Relaxed structures from a DFT study of these cases:
- interstitial Cl in Rh2Si (Pnma)
- Cl on Si's site in Rh2Si (Pnma)
- Cl on Rh's site in Rh2Si (Pnma)

They can include metastable forms and reference structures, such as a clean host or a free molecule. Learned potentials proposed many of the starting structures, and made any amorphous part.

A periodic cell (ClRh128Si64), relaxed in r2SCAN:
193
Lattice="0 0 -14.7212 -10.9203 -7.8517 -7.3606 -10.9203 7.8517 7.3606" pbc="T T T"
Rh -11.154 -6.696 -20.352
Si -12.438 -4.882 -19.158
Si -6.964 -4.9 -19.158
Rh -10.018 -4.869 -18.842
Rh -11.811 -6.856 -17.794
Rh -13.52 -4.888 -16.945
Rh -8.03 -4.889 -16.94
Rh -10.779 -4.889 -16.13
Si -12.147 -6.86 -15.454
Si -17.607 -2.964 -15.513
Si -12.152 -2.934 -15.496
Si -6.683 -2.947 -15.509
Rh -14.523 -2.952 -15.233
Rh -9.044 -2.932 -15.218
Rh -1.866 -0.899 -14.281
Rh -12.791 -4.893 -14.194
Rh -7.309 -4.901 -14.208
Rh -18.095 -0.95 -14.231
Rh -12.819 -0.976 -14.21
Rh -7.313 -0.974 -14.202
Si -9.681 -4.897 -13.941
Si -15.194 -1.002 -13.947
Si -9.681 -0.971 -13.935
Si -4.239 -0.984 -13.927
Rh -11.05 -6.856 -13.295
Rh -16.507 -2.977 -13.26
Rh -11.062 -2.924 -13.29
Rh -5.588 -2.935 -13.294
Rh -11.074 0.974 -13.307
Rh -16.508 1.007 -13.194
Rh -5.635 0.987 -13.226
Rh -13.785 -2.946 -12.478
Rh -8.315 -2.934 -12.469
Rh -19.281 0.975 -12.461
Rh -13.803 0.964 -12.485
Rh -8.346 0.98 -12.488
Rh -2.912 0.996 -12.464
Si -12.447 2.868 -11.874
Si -12.404 -4.907 -11.837
Si -6.927 -4.882 -11.846
Si -17.868 -0.979 -11.806
Si -12.426 -0.986 -11.83
Si -6.962 -0.964 -11.825
Si -1.555 -0.969 -11.834
Si -6.977 2.927 -11.826
Rh -10.04 -4.887 -11.578
Rh -15.504 -0.984 -11.557
Rh -10.054 -0.975 -11.561
Rh -4.58 -0.964 -11.555
Rh -10.067 2.922 -11.567
Rh -15.498 2.951 -11.553
Rh -4.603 2.943 -11.542
Rh -11.705 -6.868 -10.562
Rh -17.21 -2.947 -10.508
Rh -11.784 -2.932 -10.53
Rh -6.263 -2.893 -10.546
Rh -17.235 0.991 -10.502
Rh -11.783 0.966 -10.521
Rh -6.33 0.98 -10.511
Si -14.862 -2.92 -10.262
Si -14.868 0.975 -10.255
Si -9.411 0.976 -10.255
Si -9.432 -2.914 -10.25
Si -20.333 0.99 -10.242
Si -3.956 0.992 -10.242
Rh -7.998 -4.766 -9.673
Rh -13.494 -4.899 -9.638
Rh -18.952 -0.991 -9.595
Rh -13.502 -0.978 -9.593
Rh -8.046 -0.982 -9.598
Rh -2.601 -0.97 -9.584
Rh -13.517 2.901 -9.59
Rh -8.056 2.938 -9.608
Rh -10.728 -4.918 -8.776
Rh -16.23 -0.985 -8.803
Rh -10.772 -0.995 -8.797
Rh -5.324 -0.956 -8.793
Rh -5.332 2.942 -8.792
Rh -16.225 2.952 -8.802
Rh -10.788 2.959 -8.812
Si -12.489 -6.717 -8.398
Si -6.681 -2.915 -8.156
Si -12.123 -2.968 -8.138
Si -17.598 -2.94 -8.142
Si -17.59 0.982 -8.13
Si -12.139 0.969 -8.142
Si -6.697 0.992 -8.126
Si -12.142 4.856 -8.116
Rh -14.512 -2.95 -7.889
Rh -9.05 -2.942 -7.858
Rh -19.964 0.982 -7.887
Rh -14.522 0.972 -7.87
Rh -9.069 0.988 -7.874
Rh -3.598 0.99 -7.865
Rh -14.491 4.921 -7.9
Rh -9.055 4.879 -7.857
Rh -12.804 -4.921 -6.858
Rh -7.251 -4.861 -6.811
Rh -18.232 -0.985 -6.845
Rh -12.777 -1.001 -6.847
Rh -7.331 -0.972 -6.839
Rh -1.872 -0.982 -6.836
Rh -12.789 2.923 -6.838
Rh -7.323 2.937 -6.821
Si -15.151 -0.997 -6.59
Si -9.704 -0.983 -6.572
Si -4.238 -0.973 -6.583
Si -9.706 2.934 -6.554
Si -4.242 2.939 -6.577
Si -15.163 2.953 -6.604
Si -9.639 -4.918 -6.547
Si -9.284 6.523 -6.137
Rh -11.055 -2.973 -5.914
Rh -16.518 -2.944 -5.92
Rh -5.594 -2.906 -5.911
Rh -16.514 0.979 -5.914
Rh -11.067 0.966 -5.919
Rh -5.603 0.981 -5.908
Rh -11.092 4.886 -5.883
Rh -19.238 0.987 -5.168
Rh -13.787 4.935 -5.16
Rh -13.792 -2.954 -5.12
Rh -8.328 -2.93 -5.109
Rh -13.789 0.964 -5.131
Rh -8.343 0.981 -5.101
Rh -2.859 0.973 -5.116
Rh -8.313 4.805 -4.959
Si -17.876 -0.988 -4.476
Si -12.436 -0.991 -4.463
Si -6.967 -0.979 -4.462
Si -1.508 -0.986 -4.474
Si -12.474 2.932 -4.453
Si -6.895 2.88 -4.453
Rh -15.511 -0.985 -4.209
Rh -10.065 -0.985 -4.194
Rh -4.59 -0.991 -4.202
Rh -10.118 2.911 -4.171
Rh -4.562 2.942 -4.189
Rh -15.483 2.956 -4.219
Rh -10.126 6.856 -4.07
Rh -17.243 -2.969 -3.18
Rh -11.792 -2.933 -3.152
Rh -6.316 -2.942 -3.169
Rh -17.268 0.995 -3.174
Rh -11.803 0.963 -3.157
Rh -6.313 0.959 -3.147
Rh -11.852 4.891 -3.142
Si -20.237 1.011 -2.993
Si -14.866 -2.946 -2.905
Si -9.413 -2.913 -2.866
Si -14.877 0.976 -2.923
Si -9.43 0.973 -2.888
Si -3.954 0.978 -2.916
Si -14.815 4.919 -2.933
Si -9.486 4.871 -2.825
Rh -18.978 -1.025 -2.314
Rh -2.598 -0.953 -2.278
Rh -8.049 2.941 -2.267
Rh -13.511 -0.979 -2.231
Rh -8.049 -0.984 -2.241
Rh -13.523 2.914 -2.228
Rh -16.218 -1.038 -1.507
Rh -16.224 3.004 -1.484
Rh -5.341 2.972 -1.457
Rh -10.777 -0.977 -1.421
Rh -5.338 -1.021 -1.449
Rh -10.785 2.937 -1.425
Rh -10.792 6.851 -1.4
Si -12.18 0.966 -0.794
Si -6.648 0.98 -0.763
Si -12.159 4.895 -0.769
Si -17.232 0.995 -0.74
Rh -19.546 1.128 -0.72
Rh -14.595 0.974 -0.509
Rh -9.033 0.985 -0.524
Rh -3.774 0.988 -0.502
Rh -14.523 4.921 -0.535
Rh -9.038 4.892 -0.504
Cl -21.338 -0.009 -0.03
Rh -12.826 2.917 0.491
Rh -7.312 2.94 0.513
Si -9.684 2.929 0.783
Si -15.193 2.972 0.775
Si -4.262 2.964 0.796
Si -9.682 6.862 0.751
Rh -11.069 4.879 1.405
Rh -13.822 4.894 2.181
Rh -8.329 4.891 2.24
Rh -10.051 6.86 3.082
Rh -11.914 4.816 4.078
Si -14.846 4.897 4.441
Si -9.446 4.862 4.434
Rh -10.821 6.544 5.623

A periodic cell (ClRh128Si64), relaxed in r2SCAN:
193
Lattice="0 0 -14.7212 -10.9203 -7.8517 -7.3606 -10.9203 7.8517 7.3606" pbc="T T T"
Rh -11.06 -6.859 -20.654
Si -12.443 -4.888 -19.197
Si -6.959 -4.889 -19.183
Rh -10.071 -4.892 -18.928
Rh -11.789 -6.842 -17.907
Rh -13.521 -4.895 -16.969
Rh -8.031 -4.832 -17.012
Rh -10.804 -4.854 -16.153
Si -12.186 -6.83 -15.557
Si -17.569 -2.949 -15.472
Si -12.175 -2.914 -15.526
Si -6.668 -2.928 -15.519
Rh -14.558 -2.928 -15.256
Rh -9.04 -2.915 -15.243
Rh -7.27 -4.87 -14.212
Rh -12.868 -4.828 -14.232
Rh -12.817 -0.981 -14.218
Rh -7.308 -0.981 -14.2
Rh -18.208 -0.981 -14.138
Rh -1.874 -0.981 -14.141
Si -9.624 -4.811 -13.91
Si -15.18 -0.981 -13.939
Si -9.692 -0.981 -13.933
Si -4.244 -0.981 -13.935
Rh -11.111 -6.586 -13.388
Rh -16.516 -2.952 -13.253
Rh -11.075 -2.927 -13.295
Rh -5.592 -2.926 -13.261
Rh -16.516 0.989 -13.253
Rh -11.075 0.964 -13.295
Rh -5.592 0.963 -13.261
Rh -13.791 -2.943 -12.478
Rh -8.331 -2.93 -12.479
Rh -19.24 0.994 -12.47
Rh -13.791 0.98 -12.478
Rh -8.331 0.967 -12.479
Rh -2.869 0.994 -12.478
Si -12.388 -4.923 -11.837
Si -6.974 -4.893 -11.814
Si -17.87 -0.981 -11.783
Si -12.436 -0.981 -11.83
Si -6.948 -0.981 -11.823
Si -1.513 -0.981 -11.789
Si -6.974 2.93 -11.814
Si -12.388 2.96 -11.837
Rh -15.502 -0.981 -11.552
Rh -10.067 -0.981 -11.558
Rh -15.523 2.937 -11.557
Rh -10.025 -4.869 -11.513
Rh -4.572 -0.981 -11.549
Rh -10.025 2.906 -11.513
Rh -4.594 2.944 -11.544
Rh -11.765 -6.956 -10.56
Rh -17.243 -2.955 -10.515
Rh -11.796 -2.948 -10.524
Rh -6.32 -2.934 -10.527
Rh -17.243 0.992 -10.515
Rh -11.796 0.985 -10.524
Rh -6.32 0.971 -10.527
Si -14.854 -2.954 -10.266
Si -20.321 1.008 -10.307
Si -14.854 0.991 -10.266
Si -3.946 0.985 -10.262
Si -9.422 -2.919 -10.242
Si -9.422 0.956 -10.242
Si -9.375 4.803 -10.18
Rh -13.487 -4.938 -9.62
Rh -8.03 -4.867 -9.571
Rh -18.957 -0.981 -9.593
Rh -13.498 -0.981 -9.599
Rh -8.052 -0.981 -9.605
Rh -2.59 -0.981 -9.597
Rh -8.03 2.904 -9.571
Rh -13.487 2.975 -9.62
Rh -10.777 -4.928 -8.789
Rh -16.212 -0.981 -8.839
Rh -10.782 -0.981 -8.798
Rh -5.324 -0.981 -8.809
Rh -5.324 2.934 -8.814
Rh -16.226 2.966 -8.822
Rh -10.777 2.965 -8.789
Si -12.147 -6.869 -8.155
Si -12.151 -2.945 -8.151
Si -12.151 0.982 -8.151
Si -12.147 4.906 -8.155
Si -17.519 -2.974 -8.132
Si -6.681 -2.934 -8.141
Si -17.519 1.011 -8.132
Si -6.681 0.971 -8.141
Rh -19.919 1.134 -7.956
Rh -14.526 -2.951 -7.889
Rh -9.058 -2.942 -7.866
Rh -14.526 0.988 -7.889
Rh -9.058 0.979 -7.866
Rh -3.617 0.981 -7.883
Rh -14.52 4.897 -7.852
Rh -9.018 4.893 -7.829
Si -20.124 -0.981 -7.324
Rh -12.801 -0.981 -6.856
Rh -12.788 -4.899 -6.848
Rh -7.303 -4.888 -6.833
Rh -17.992 -0.981 -6.762
Rh -7.329 -0.981 -6.849
Rh -1.875 -0.981 -6.85
Rh -12.788 2.936 -6.848
Rh -7.303 2.925 -6.833
Si -9.692 -4.891 -6.569
Si -15.165 -0.981 -6.587
Si -9.701 -0.981 -6.579
Si -4.272 -0.981 -6.591
Si -9.692 2.928 -6.569
Si -15.159 2.953 -6.577
Si -4.295 2.953 -6.596
Si -9.658 6.87 -6.549
Rh -16.491 -3.018 -5.894
Rh -11.074 -2.931 -5.93
Rh -5.604 -2.924 -5.911
Rh -11.074 0.968 -5.93
Rh -5.604 0.961 -5.911
Rh -16.491 1.055 -5.894
Rh -11.06 4.896 -5.933
Rh -13.808 -2.928 -5.12
Rh -8.337 -2.944 -5.116
Rh -19.239 1.044 -5.124
Rh -13.808 0.965 -5.12
Rh -8.337 0.981 -5.116
Rh -2.904 1.05 -5.146
Rh -13.79 4.894 -5.118
Rh -8.32 4.895 -5.11
Si -12.421 -0.981 -4.484
Si -6.972 -0.981 -4.479
Si -12.443 2.925 -4.475
Si -6.959 2.926 -4.462
Si -18.065 -0.981 -4.352
Si -2.017 -0.981 -4.291
Rh -15.612 -0.981 -4.226
Rh -10.054 -0.981 -4.203
Rh -4.531 -0.981 -4.167
Rh -15.514 2.945 -4.184
Rh -10.071 2.93 -4.207
Rh -4.603 2.952 -4.197
Rh -10.055 6.87 -4.221
Rh -11.799 -2.936 -3.18
Rh -6.293 -2.907 -3.181
Rh -6.293 0.944 -3.181
Rh -11.799 0.973 -3.18
Rh -11.789 4.879 -3.186
Rh -17.276 -2.952 -3.148
Rh -17.276 0.989 -3.148
Si -14.899 -2.924 -2.918
Si -9.434 -2.929 -2.896
Si -14.899 0.962 -2.918
Si -9.434 0.966 -2.896
Si -3.938 0.995 -2.882
Si -14.867 4.904 -2.901
Si -9.401 4.88 -2.947
Si -20.296 1.086 -2.819
Rh -13.53 -0.981 -2.279
Rh -8.04 -0.981 -2.255
Rh -8.031 2.87 -2.291
Rh -13.521 2.932 -2.248
Rh -2.602 -0.981 -2.083
Rh -18.86 -0.981 -2.029
Rh -10.799 6.87 -1.589
Rh -16.226 -0.981 -1.456
Rh -5.306 2.923 -1.461
Rh -16.245 2.955 -1.453
Rh -10.783 -0.981 -1.445
Rh -5.311 -0.981 -1.431
Rh -10.804 2.892 -1.432
Si -17.569 0.986 -0.751
Si -12.175 0.951 -0.805
Si -6.668 0.965 -0.798
Si -12.186 4.867 -0.836
Rh -8.998 4.754 -0.596
Rh -19.939 0.996 -0.468
Rh -14.558 0.965 -0.535
Rh -9.04 0.952 -0.521
Rh -3.6 0.992 -0.491
Rh -14.537 4.908 -0.522
Rh -12.868 2.866 0.489
Rh -7.27 2.907 0.509
Si -9.624 2.848 0.812
Si -15.215 2.935 0.764
Si -4.238 2.935 0.784
Rh -11.111 4.623 1.333
Cl -10.657 6.87 1.576
Rh -13.824 4.839 2.215
Rh -8.318 4.844 2.236
Rh -9.768 6.87 3.542
Rh -11.765 4.993 4.162
Si -14.859 4.894 4.478
Rh -10.779 6.87 6.04

A periodic cell (ClRh128Si63), relaxed in r2SCAN:
192
Lattice="0 0 -14.7212 -10.9203 -7.8517 -7.3606 -10.9203 7.8517 7.3606" pbc="T T T"
Rh -11.058 -6.876 -20.659
Si -12.432 -4.91 -19.188
Si -7 -4.907 -19.178
Rh -10.057 -4.913 -18.925
Rh -11.788 -6.869 -17.885
Rh -13.505 -4.907 -16.958
Rh -8.062 -4.909 -16.955
Rh -10.782 -4.907 -16.16
Si -12.145 -6.871 -15.502
Si -17.573 -2.944 -15.504
Si -12.142 -2.944 -15.502
Si -6.689 -2.944 -15.502
Rh -14.516 -2.944 -15.238
Rh -9.062 -2.944 -15.239
Rh -12.786 -4.909 -14.203
Rh -7.328 -4.909 -14.205
Rh -18.228 -0.985 -14.202
Rh -12.786 -0.98 -14.203
Rh -7.328 -0.98 -14.205
Rh -1.869 -0.99 -14.183
Si -9.701 -4.907 -13.94
Si -15.159 -0.981 -13.94
Si -9.701 -0.982 -13.94
Si -4.255 -0.977 -13.937
Rh -11.061 -6.872 -13.28
Rh -16.517 -2.944 -13.277
Rh -11.064 -2.944 -13.279
Rh -5.596 -2.944 -13.295
Rh -16.521 0.973 -13.281
Rh -11.061 0.983 -13.28
Rh -5.6 0.985 -13.283
Rh -13.794 -2.944 -12.479
Rh -8.333 -2.944 -12.488
Rh -19.252 0.977 -12.485
Rh -13.801 0.982 -12.479
Rh -8.326 0.98 -12.474
Rh -2.864 0.971 -12.496
Si -12.427 -4.901 -11.825
Si -6.969 -4.91 -11.824
Si -17.896 -0.982 -11.815
Si -12.427 -0.987 -11.825
Si -6.969 -0.979 -11.824
Si -1.509 -0.979 -11.805
Si -12.408 2.946 -11.841
Si -6.956 2.944 -11.82
Rh -10.047 -4.905 -11.559
Rh -15.522 -0.987 -11.557
Rh -10.047 -0.984 -11.559
Rh -4.593 -0.982 -11.557
Rh -15.558 2.943 -11.58
Rh -10.04 2.941 -11.553
Rh -4.577 2.94 -11.564
Rh -11.781 -6.857 -10.547
Rh -17.254 -2.944 -10.517
Rh -11.781 -2.944 -10.523
Rh -6.331 -2.944 -10.535
Rh -17.263 0.982 -10.519
Rh -11.781 0.969 -10.547
Rh -6.311 0.981 -10.525
Si -14.876 -2.944 -10.256
Si -9.403 -2.944 -10.264
Si -20.335 0.98 -10.257
Si -14.899 0.963 -10.27
Si -3.935 0.978 -10.268
Si -9.416 0.987 -10.246
Rh -13.555 2.881 -9.682
Rh -13.509 -4.906 -9.604
Rh -8.042 -4.909 -9.604
Rh -18.974 -0.985 -9.588
Rh -13.509 -0.983 -9.604
Rh -8.042 -0.979 -9.604
Rh -2.588 -0.983 -9.597
Rh -8.025 2.942 -9.601
Rh -10.772 -4.909 -8.804
Rh -16.244 -0.982 -8.798
Rh -10.772 -0.979 -8.804
Rh -5.315 -0.991 -8.807
Rh -10.706 2.847 -8.798
Rh -16.249 2.948 -8.804
Rh -5.308 2.944 -8.809
Si -12.158 -6.866 -8.162
Si -12.158 0.977 -8.162
Cl -12.209 4.907 -8.153
Si -17.613 -2.944 -8.135
Si -12.141 -2.944 -8.145
Si -6.68 -2.944 -8.147
Si -17.606 0.979 -8.136
Si -6.656 0.981 -8.142
Rh -14.515 -2.944 -7.879
Rh -9.051 -2.944 -7.883
Rh -19.98 0.981 -7.872
Rh -14.523 0.99 -7.885
Rh -9.02 0.96 -7.871
Rh -3.601 0.98 -7.879
Rh -14.519 4.907 -7.87
Rh -9.021 4.907 -7.874
Rh -12.781 -4.909 -6.851
Rh -12.781 -0.979 -6.851
Rh -7.315 -4.908 -6.844
Rh -18.249 -0.984 -6.836
Rh -7.315 -0.981 -6.844
Rh -1.87 -0.982 -6.84
Rh -7.308 2.948 -6.841
Rh -12.79 2.953 -6.823
Si -9.697 -4.905 -6.583
Si -15.154 -0.979 -6.587
Si -9.697 -0.984 -6.583
Si -4.244 -0.982 -6.584
Si -15.175 2.94 -6.576
Si -9.676 2.944 -6.572
Si -4.238 2.944 -6.579
Si -9.676 6.871 -6.572
Rh -16.516 -2.944 -5.92
Rh -11.061 -2.944 -5.927
Rh -5.607 -2.944 -5.924
Rh -16.521 0.978 -5.923
Rh -11.058 0.987 -5.937
Rh -5.601 0.99 -5.92
Rh -11.06 4.907 -5.866
Rh -13.784 -2.944 -5.13
Rh -8.34 -2.944 -5.132
Rh -19.247 0.983 -5.114
Rh -13.785 0.992 -5.136
Rh -8.332 0.986 -5.124
Rh -2.881 0.981 -5.118
Rh -13.793 4.907 -5.092
Rh -8.327 4.907 -5.12
Si -17.876 -0.981 -4.46
Si -12.432 -0.979 -4.467
Si -7 -0.982 -4.456
Si -1.487 -0.983 -4.48
Si -6.976 2.945 -4.454
Si -12.429 2.942 -4.444
Rh -15.498 -0.977 -4.204
Rh -10.057 -0.976 -4.204
Rh -4.637 -0.98 -4.22
Rh -15.513 2.945 -4.197
Rh -10.049 2.944 -4.191
Rh -4.601 2.95 -4.196
Rh -10.049 6.871 -4.191
Rh -17.227 -2.944 -3.166
Rh -11.788 -2.944 -3.167
Rh -6.351 -2.944 -3.165
Rh -17.232 0.982 -3.165
Rh -11.788 0.98 -3.164
Rh -6.343 0.981 -3.158
Rh -11.77 4.907 -3.148
Si -14.855 -2.944 -2.906
Si -9.417 -2.944 -2.906
Si -20.337 0.976 -2.885
Si -14.856 0.985 -2.908
Si -9.415 0.983 -2.896
Si -3.979 1 -2.91
Si -14.883 4.907 -2.884
Si -9.4 4.907 -2.892
Rh -2.635 -0.918 -2.321
Rh -18.945 -0.979 -2.241
Rh -13.505 -0.982 -2.237
Rh -8.062 -0.98 -2.234
Rh -13.509 2.945 -2.236
Rh -8.054 2.947 -2.228
Rh -16.229 -0.982 -1.448
Rh -10.782 -0.982 -1.439
Rh -5.329 -0.985 -1.443
Rh -10.783 2.939 -1.431
Rh -5.323 2.945 -1.438
Rh -16.236 2.953 -1.447
Rh -10.783 6.876 -1.431
Si -17.576 0.982 -0.781
Si -12.145 0.982 -0.78
Si -6.686 0.984 -0.776
Si -12.13 4.907 -0.763
Rh -19.94 1.003 -0.51
Rh -14.521 0.983 -0.519
Rh -9.06 0.982 -0.511
Rh -3.603 0.973 -0.524
Rh -14.509 4.907 -0.512
Rh -9.074 4.907 -0.503
Rh -12.79 2.944 0.52
Rh -7.329 2.947 0.524
Si -15.165 2.945 0.777
Si -9.701 2.945 0.791
Si -4.234 2.942 0.774
Si -9.701 6.869 0.791
Rh -11.068 4.907 1.479
Rh -13.814 4.907 2.249
Rh -8.33 4.907 2.256
Rh -10.04 6.873 3.168
Rh -11.808 4.907 4.196
Si -14.911 4.907 4.454
Si -9.414 4.907 4.478
Rh -10.706 6.968 5.924

A periodic cell (ClRh127Si64), relaxed in r2SCAN:
192
Lattice="0 0 -14.7212 -10.9203 -7.8517 -7.3606 -10.9203 7.8517 7.3606" pbc="T T T"
Rh -11.053 -6.849 -20.623
Si -12.405 -4.901 -19.191
Si -6.973 -4.88 -19.165
Rh -10.033 -4.903 -18.912
Rh -11.775 -6.868 -17.889
Rh -13.517 -4.915 -16.978
Rh -8.044 -4.887 -16.951
Rh -10.789 -4.924 -16.182
Si -12.147 -6.873 -15.513
Si -6.82 -3.011 -15.523
Si -17.613 -2.943 -15.501
Si -12.133 -2.944 -15.505
Rh -14.511 -2.944 -15.247
Rh -9.144 -2.949 -15.239
Rh -7.375 -0.981 -14.303
Rh -12.773 -4.897 -14.221
Rh -7.353 -4.923 -14.188
Rh -18.261 -0.981 -14.205
Rh -12.78 -0.981 -14.207
Rh -1.774 -0.981 -14.201
Si -9.73 -4.918 -13.948
Si -15.152 -0.981 -13.943
Si -9.725 -0.981 -13.937
Si -4.042 -0.981 -13.638
Rh -11.058 -6.87 -13.291
Rh -16.521 -2.926 -13.294
Rh -11.077 -2.94 -13.257
Rh -5.617 -2.918 -13.319
Rh -16.521 0.963 -13.294
Rh -11.077 0.977 -13.257
Rh -5.617 0.955 -13.319
Rh -13.788 -2.93 -12.483
Rh -8.329 -2.937 -12.506
Rh -19.242 0.985 -12.48
Rh -13.788 0.967 -12.483
Rh -8.329 0.974 -12.506
Rh -2.889 0.962 -12.443
Si -7.025 -0.981 -11.857
Si -12.417 -4.884 -11.833
Si -6.993 -4.91 -11.81
Si -17.888 -0.981 -11.82
Si -12.42 -0.981 -11.818
Si -1.484 -0.981 -11.81
Si -12.417 2.921 -11.833
Si -6.993 2.947 -11.81
Rh -10.044 -4.904 -11.557
Rh -15.52 -0.981 -11.553
Rh -10.038 -0.981 -11.55
Rh -15.517 2.909 -11.583
Rh -10.044 2.941 -11.557
Rh -4.625 2.937 -11.562
Rh -4.679 -0.981 -11.458
Rh -11.798 -6.859 -10.541
Rh -17.251 -2.954 -10.519
Rh -6.373 -2.951 -10.509
Rh -11.769 -2.934 -10.515
Rh -17.251 0.991 -10.519
Rh -11.769 0.971 -10.515
Rh -6.373 0.988 -10.509
Si -14.876 -2.934 -10.254
Si -9.39 -2.947 -10.259
Si -20.322 0.978 -10.263
Si -14.876 0.971 -10.254
Si -9.39 0.984 -10.259
Si -3.99 0.992 -10.243
Rh -13.496 -4.872 -9.604
Rh -8.057 -4.922 -9.582
Rh -18.962 -0.981 -9.599
Rh -13.509 -0.981 -9.593
Rh -8.057 -0.981 -9.584
Rh -2.59 -0.981 -9.61
Rh -13.496 2.909 -9.604
Rh -8.057 2.959 -9.582
Rh -10.779 -4.898 -8.798
Rh -16.241 -0.981 -8.803
Rh -10.781 -0.981 -8.786
Rh -5.341 -0.981 -8.77
Rh -10.779 2.936 -8.798
Rh -5.326 2.944 -8.802
Rh -16.231 2.971 -8.78
Si -12.083 -6.861 -8.143
Si -17.595 -2.951 -8.141
Si -12.15 -2.947 -8.129
Si -6.682 -2.949 -8.123
Si -17.595 0.988 -8.141
Si -12.15 0.984 -8.129
Si -6.682 0.986 -8.123
Si -12.083 4.898 -8.143
Rh -14.527 -2.949 -7.871
Rh -9.051 -2.939 -7.865
Rh -19.976 0.975 -7.886
Rh -14.527 0.987 -7.871
Rh -9.051 0.977 -7.865
Rh -3.596 0.984 -7.883
Rh -14.474 4.926 -7.886
Rh -9.069 4.908 -7.871
Rh -1.863 -0.981 -6.86
Rh -12.807 -4.928 -6.841
Rh -7.324 -4.912 -6.83
Rh -18.242 -0.981 -6.849
Rh -12.792 -0.981 -6.837
Rh -7.318 -0.981 -6.82
Rh -7.324 2.949 -6.83
Rh -12.807 2.965 -6.841
Si -9.69 -4.9 -6.577
Si -15.169 -0.981 -6.581
Si -9.697 -0.981 -6.571
Si -4.236 -0.981 -6.575
Si -9.69 2.937 -6.577
Si -15.172 2.965 -6.574
Si -4.236 2.951 -6.594
Si -9.714 6.87 -6.582
Rh -11.071 -2.965 -5.923
Rh -16.528 -2.945 -5.918
Rh -5.592 -2.941 -5.909
Rh -16.528 0.982 -5.918
Rh -11.071 1.002 -5.923
Rh -5.592 0.978 -5.909
Rh -11.053 4.886 -5.902
Rh -2.85 1.008 -5.172
Rh -13.806 -2.958 -5.124
Rh -8.315 -2.912 -5.096
Rh -8.315 0.949 -5.096
Rh -19.258 0.968 -5.117
Rh -13.806 0.995 -5.124
Rh -13.809 4.927 -5.082
Rh -8.321 4.904 -5.119
Si -17.888 -0.981 -4.464
Si -12.467 -0.981 -4.461
Si -1.509 -0.981 -4.487
Si -12.405 2.938 -4.47
Si -6.887 -0.981 -4.434
Si -6.973 2.917 -4.444
Rh -15.515 -0.981 -4.198
Rh -10.103 -0.981 -4.215
Rh -4.505 -0.981 -4.214
Rh -10.033 2.94 -4.191
Rh -15.545 2.952 -4.201
Rh -4.597 2.98 -4.223
Rh -10.038 6.87 -4.201
Rh -17.251 -2.942 -3.161
Rh -11.801 -2.946 -3.17
Rh -17.251 0.979 -3.161
Rh -11.801 0.983 -3.17
Rh -11.775 4.905 -3.168
Rh -6.267 -2.961 -3.146
Rh -6.267 0.998 -3.146
Si -3.859 1.083 -3.002
Si -14.878 -2.952 -2.905
Si -9.426 -2.932 -2.912
Si -20.337 0.978 -2.901
Si -14.878 0.989 -2.905
Si -9.426 0.969 -2.912
Si -14.91 4.896 -2.883
Si -9.402 4.911 -2.902
Rh -8.065 -0.981 -2.269
Rh -2.539 -0.981 -2.258
Rh -13.517 2.952 -2.257
Rh -18.967 -0.981 -2.238
Rh -13.522 -0.981 -2.242
Rh -8.044 2.924 -2.23
Rh -10.809 -0.981 -1.459
Rh -10.789 2.961 -1.461
Rh -10.776 6.87 -1.451
Rh -16.243 -0.981 -1.437
Rh -16.246 2.944 -1.441
Rh -5.311 2.918 -1.419
Cl -4.765 -0.981 -1.252
Si -17.613 0.98 -0.78
Si -12.133 0.981 -0.784
Si -6.82 1.048 -0.802
Si -12.147 4.91 -0.791
Rh -19.989 0.981 -0.51
Rh -14.511 0.981 -0.526
Rh -9.144 0.986 -0.518
Rh -3.554 0.962 -0.525
Rh -14.516 4.904 -0.523
Rh -9.056 4.913 -0.526
Rh -12.773 2.934 0.5
Rh -7.353 2.96 0.533
Si -15.156 2.938 0.766
Si -4.252 2.924 0.786
Si -9.73 2.955 0.773
Si -9.696 6.87 0.775
Rh -11.058 4.907 1.43
Rh -13.771 4.881 2.189
Rh -8.337 4.921 2.243
Rh -10.066 6.87 3.158
Rh -11.798 4.896 4.18
Si -14.779 4.806 4.359
Si -9.417 4.911 4.46
Rh -10.755 6.87 5.891
